Relaxed structures from a DFT study of CH2CH adsorbed on Si-terminated TiSi(210) (axes b < c < a)

They can include metastable forms and reference structures, such as a clean host or a free molecule. Learned potentials proposed many of the starting structures, and made any amorphous part.

A slab (C2H3Si32Ti32), relaxed in rev-vdW-DF2 with the first 36 atoms held:
69
Lattice="10.9641 0 0 -4.5495 8.8918 0 0 0 25" pbc="T T F"
Si -0.157 1.901 6
Si 4.657 3.206 6
Si -2.432 6.347 6
Si 2.382 7.652 6
Ti 2.087 3.151 6.142
Ti 6.984 4.295 6.142
Ti -0.188 7.597 6.142
Ti 4.709 8.741 6.142
Ti 1.447 0.019 6.636
Ti 6.344 1.162 6.636
Ti -0.828 4.465 6.636
Ti 4.069 5.608 6.636
Si 3.774 1.107 6.778
Si 8.588 2.413 6.778
Si 1.499 5.553 6.778
Si 6.313 6.859 6.778
Si 8.401 0.67 8.426
Si 2.251 1.975 8.426
Si 6.126 5.116 8.426
Si -0.024 6.421 8.426
Ti -0.319 1.92 8.568
Ti 4.578 3.064 8.568
Ti -2.594 6.366 8.568
Ti 2.303 7.51 8.568
Ti 7.73 3.234 9.062
Ti 1.663 4.377 9.062
Ti 5.455 7.68 9.062
Ti -0.612 8.823 9.062
Si 6.182 1.181 9.204
Si -0.907 4.322 9.204
Si 3.907 5.627 9.204
Si -3.182 8.768 9.204
Si -0.155 0.744 10.852
Si 3.72 3.885 10.852
Si -2.43 5.19 10.852
Si 1.445 8.331 10.852
Ti 8.23 0.698 11.037
Ti 2.174 1.823 11.044
Ti 5.956 5.152 11.022
Ti -0.097 6.264 11.031
Ti 5.321 1.992 11.503
Ti -0.75 3.135 11.51
Ti 3.043 6.445 11.507
Ti -3.029 7.578 11.518
Si 7.624 3.138 11.611
Si 1.516 4.344 11.627
Si 5.345 7.579 11.645
Si -0.76 8.79 11.624
Ti -0.24 0.658 13.351
Ti 3.578 3.915 13.356
Si 6.152 3.879 13.415
Ti -2.555 5.114 13.399
Ti 1.33 8.361 13.351
Si 1.295 2.734 13.533
Si -0.939 7.185 13.474
Si 3.901 8.356 13.52
Ti 2.98 0.874 13.765
Ti 7.874 1.899 13.751
Ti 0.67 5.281 13.769
Ti 5.607 6.328 13.844
Si 5.263 1.834 14.195
Si -0.955 3.209 14.182
Si 2.961 6.273 14.197
Si -3.156 7.778 14.244
C 7.431 6.198 15.21
H 8.188 5.375 15.405
C 6.268 6.173 16.021
H 5.86 7.1 16.434
H 6.004 5.259 16.561

A slab (C2H3Si32Ti32), relaxed in rev-vdW-DF2 with the first 36 atoms held:
69
Lattice="10.9641 0 0 -4.5495 8.8918 0 0 0 25" pbc="T T F"
Si -0.157 1.901 6
Si 4.657 3.206 6
Si -2.432 6.347 6
Si 2.382 7.652 6
Ti 2.087 3.151 6.142
Ti 6.984 4.295 6.142
Ti -0.188 7.597 6.142
Ti 4.709 8.741 6.142
Ti 1.447 0.019 6.636
Ti 6.344 1.162 6.636
Ti -0.828 4.465 6.636
Ti 4.069 5.608 6.636
Si 3.774 1.107 6.778
Si 8.588 2.413 6.778
Si 1.499 5.553 6.778
Si 6.313 6.859 6.778
Si 8.401 0.67 8.426
Si 2.251 1.975 8.426
Si 6.126 5.116 8.426
Si -0.024 6.421 8.426
Ti -0.319 1.92 8.568
Ti 4.578 3.064 8.568
Ti -2.594 6.366 8.568
Ti 2.303 7.51 8.568
Ti 7.73 3.234 9.062
Ti 1.663 4.377 9.062
Ti 5.455 7.68 9.062
Ti -0.612 8.823 9.062
Si 6.182 1.181 9.204
Si -0.907 4.322 9.204
Si 3.907 5.627 9.204
Si -3.182 8.768 9.204
Si -0.155 0.744 10.852
Si 3.72 3.885 10.852
Si -2.43 5.19 10.852
Si 1.445 8.331 10.852
Ti 8.23 0.688 11.046
Ti 2.178 1.822 11.036
Ti 5.951 5.14 11.028
Ti -0.1 6.269 11.044
Ti 5.318 2 11.502
Ti -0.748 3.141 11.508
Ti 3.048 6.437 11.51
Ti -3.02 7.59 11.502
Si 7.631 3.127 11.611
Si 1.516 4.343 11.618
Si 5.353 7.577 11.642
Si -0.758 8.793 11.619
Ti -2.47 5.075 13.35
Ti -0.203 0.638 13.351
Si 6.206 3.898 13.43
Ti 3.604 3.986 13.391
Ti 1.296 8.423 13.362
Si 1.313 2.735 13.515
Si -0.966 7.191 13.532
Si 3.915 8.395 13.501
Ti 0.589 5.245 13.74
Ti 2.945 0.832 13.762
Ti 7.856 1.911 13.773
Ti 5.598 6.332 13.846
Si 5.234 1.866 14.188
Si -0.94 3.164 14.193
Si 2.807 6.386 14.162
Si -3.199 7.633 14.182
C 4.027 5.387 15.208
H 3.846 4.284 15.401
C 4.978 5.976 16.059
H 4.88 7.019 16.372
H 5.623 5.351 16.684

A slab (C2H3Si32Ti32), relaxed in rev-vdW-DF2 with the first 36 atoms held:
69
Lattice="10.9641 0 0 -4.5495 8.8918 0 0 0 25" pbc="T T F"
Si -0.157 1.901 6
Si 4.657 3.206 6
Si -2.432 6.347 6
Si 2.382 7.652 6
Ti 2.087 3.151 6.142
Ti 6.984 4.295 6.142
Ti -0.188 7.597 6.142
Ti 4.709 8.741 6.142
Ti 1.447 0.019 6.636
Ti 6.344 1.162 6.636
Ti -0.828 4.465 6.636
Ti 4.069 5.608 6.636
Si 3.774 1.107 6.778
Si 8.588 2.413 6.778
Si 1.499 5.553 6.778
Si 6.313 6.859 6.778
Si 8.401 0.67 8.426
Si 2.251 1.975 8.426
Si 6.126 5.116 8.426
Si -0.024 6.421 8.426
Ti -0.319 1.92 8.568
Ti 4.578 3.064 8.568
Ti -2.594 6.366 8.568
Ti 2.303 7.51 8.568
Ti 7.73 3.234 9.062
Ti 1.663 4.377 9.062
Ti 5.455 7.68 9.062
Ti -0.612 8.823 9.062
Si 6.182 1.181 9.204
Si -0.907 4.322 9.204
Si 3.907 5.627 9.204
Si -3.182 8.768 9.204
Si -0.155 0.744 10.852
Si 3.72 3.885 10.852
Si -2.43 5.19 10.852
Si 1.445 8.331 10.852
Ti 8.232 0.688 11.016
Ti 2.176 1.817 11.044
Ti 5.956 5.148 11.025
Ti -0.101 6.263 11.036
Ti 5.327 1.989 11.547
Ti -0.745 3.142 11.511
Ti 3.041 6.446 11.504
Ti -3.029 7.586 11.512
Si 7.629 3.12 11.644
Si 1.52 4.341 11.626
Si 5.34 7.585 11.624
Si -0.758 8.783 11.631
Ti -2.5 5.069 13.348
Ti 1.295 8.318 13.328
Ti -0.219 0.625 13.355
Ti 3.577 3.925 13.353
Si 6.151 3.946 13.417
Si 1.308 2.717 13.527
Si -0.985 7.153 13.525
Si 3.888 8.376 13.489
Ti 2.905 0.789 13.778
Ti 0.659 5.264 13.771
Ti 5.573 6.352 13.764
Ti 7.854 1.926 13.857
Si -0.928 3.179 14.19
Si 2.95 6.289 14.18
Si -3.231 7.615 14.192
Si 5.179 1.838 14.316
C 6.396 2.182 15.743
H 7.289 0.233 16.036
H 6.396 3.2 16.151
C 7.313 1.302 16.261
H 8.014 1.612 17.041

A slab (C2H3Si32Ti32), relaxed in rev-vdW-DF2 with the first 36 atoms held:
69
Lattice="10.9641 0 0 -4.5495 8.8918 0 0 0 25" pbc="T T F"
Si -0.157 1.901 6
Si 4.657 3.206 6
Si -2.432 6.347 6
Si 2.382 7.652 6
Ti 2.087 3.151 6.142
Ti 6.984 4.295 6.142
Ti -0.188 7.597 6.142
Ti 4.709 8.741 6.142
Ti 1.447 0.019 6.636
Ti 6.344 1.162 6.636
Ti -0.828 4.465 6.636
Ti 4.069 5.608 6.636
Si 3.774 1.107 6.778
Si 8.588 2.413 6.778
Si 1.499 5.553 6.778
Si 6.313 6.859 6.778
Si 8.401 0.67 8.426
Si 2.251 1.975 8.426
Si 6.126 5.116 8.426
Si -0.024 6.421 8.426
Ti -0.319 1.92 8.568
Ti 4.578 3.064 8.568
Ti -2.594 6.366 8.568
Ti 2.303 7.51 8.568
Ti 7.73 3.234 9.062
Ti 1.663 4.377 9.062
Ti 5.455 7.68 9.062
Ti -0.612 8.823 9.062
Si 6.182 1.181 9.204
Si -0.907 4.322 9.204
Si 3.907 5.627 9.204
Si -3.182 8.768 9.204
Si -0.155 0.744 10.852
Si 3.72 3.885 10.852
Si -2.43 5.19 10.852
Si 1.445 8.331 10.852
Ti 8.228 0.698 11.032
Ti 2.175 1.823 11.041
Ti 5.956 5.154 11.031
Ti -0.098 6.261 11.034
Ti 5.32 1.99 11.508
Ti -0.747 3.134 11.501
Ti 3.041 6.442 11.51
Ti -3.037 7.582 11.519
Si 7.623 3.139 11.614
Si 1.517 4.345 11.629
Si 5.333 7.588 11.622
Si -0.761 8.789 11.628
Ti -0.248 0.665 13.338
Ti 3.585 3.91 13.355
Si 6.152 3.879 13.438
Ti -2.54 5.087 13.434
Ti 1.331 8.355 13.354
Si 1.301 2.732 13.522
Si -0.955 7.188 13.465
Si 3.907 8.35 13.518
Ti 7.869 1.893 13.748
Ti 2.975 0.869 13.775
Ti 0.677 5.282 13.778
Ti 5.667 6.349 13.767
Si 5.263 1.824 14.196
Si -0.945 3.181 14.164
Si 2.991 6.265 14.198
Si -3.194 7.805 14.235
C 7.418 6.183 15.192
H 6.399 5.945 15.624
C -2.502 5.499 15.847
H -1.565 6.003 16.085
H 8.225 4.639 16.481

A slab (C2H3Si32Ti32), relaxed in rev-vdW-DF2 with the first 36 atoms held:
69
Lattice="10.9641 0 0 -4.5495 8.8918 0 0 0 25" pbc="T T F"
Si -0.157 1.901 6
Si 4.657 3.206 6
Si -2.432 6.347 6
Si 2.382 7.652 6
Ti 2.087 3.151 6.142
Ti 6.984 4.295 6.142
Ti -0.188 7.597 6.142
Ti 4.709 8.741 6.142
Ti 1.447 0.019 6.636
Ti 6.344 1.162 6.636
Ti -0.828 4.465 6.636
Ti 4.069 5.608 6.636
Si 3.774 1.107 6.778
Si 8.588 2.413 6.778
Si 1.499 5.553 6.778
Si 6.313 6.859 6.778
Si 8.401 0.67 8.426
Si 2.251 1.975 8.426
Si 6.126 5.116 8.426
Si -0.024 6.421 8.426
Ti -0.319 1.92 8.568
Ti 4.578 3.064 8.568
Ti -2.594 6.366 8.568
Ti 2.303 7.51 8.568
Ti 7.73 3.234 9.062
Ti 1.663 4.377 9.062
Ti 5.455 7.68 9.062
Ti -0.612 8.823 9.062
Si 6.182 1.181 9.204
Si -0.907 4.322 9.204
Si 3.907 5.627 9.204
Si -3.182 8.768 9.204
Si -0.155 0.744 10.852
Si 3.72 3.885 10.852
Si -2.43 5.19 10.852
Si 1.445 8.331 10.852
Ti 8.222 0.68 11.042
Ti 2.175 1.821 11.044
Ti 5.957 5.14 11.023
Ti -0.101 6.266 11.037
Ti -0.748 3.145 11.498
Ti 3.041 6.445 11.492
Ti -3.022 7.587 11.515
Ti 5.338 1.99 11.565
Si 7.628 3.129 11.636
Si 1.514 4.344 11.615
Si 5.347 7.573 11.61
Si -0.752 8.788 11.63
Ti 3.563 3.959 13.341
Ti -0.197 0.612 13.352
Si 6.159 3.963 13.419
Ti -2.489 5.087 13.352
Ti 1.336 8.387 13.387
Si 1.288 2.732 13.516
Si -0.964 7.178 13.537
Si 3.941 8.339 13.478
Ti 2.873 0.8 13.755
Ti 7.76 1.834 13.823
Ti 0.651 5.26 13.758
Ti 5.578 6.355 13.765
Si -0.972 3.155 14.163
Si 2.96 6.273 14.16
Si -3.217 7.607 14.198
Si 5.051 1.989 14.286
H 1.488 8.531 15.401
C 6.85 0.424 15.5
C 6.428 1.777 15.553
H 7.614 0.032 16.184
H 6.75 2.494 16.317
